Relaxed structures from a DFT study of gaseous TiCl3Br; name: bromotrichlorotitanium

They can include metastable forms and fragments. An ion may have rearranged or come apart. Learned potentials proposed many of the starting structures.

The neutral form of TiCl3Br (1 Br, 3 Cl and 1 Ti atoms, singlet), relaxed in ωB97X-D3(BJ):
5
pbc="F F F"
Ti -0.03 0.003 0.014
Cl 0.053 1.507 1.556
Cl -0.569 -1.895 0.882
Cl -1.491 0.563 -1.468
Br 2.037 -0.179 -0.985

The cation of TiCl3Br (1 Br, 3 Cl and 1 Ti atoms, charge +1, doublet), relaxed in ωB97X-D3(BJ):
5
pbc="F F F"
Ti -0.207 0.184 0.024
Cl -0.274 1.553 1.62
Cl -0.101 -1.927 0.578
Cl -1.463 0.653 -1.597
Br 2.045 -0.462 -0.625

The anion of TiCl3Br (1 Br, 3 Cl and 1 Ti atoms, charge -1, doublet), relaxed in ωB97X-D3(BJ):
5
pbc="F F F"
Ti -0.04 -0.007 0.021
Cl -0.004 1.639 1.592
Cl -0.53 -2.029 0.93
Cl -1.574 0.658 -1.523
Br 2.148 -0.261 -1.02
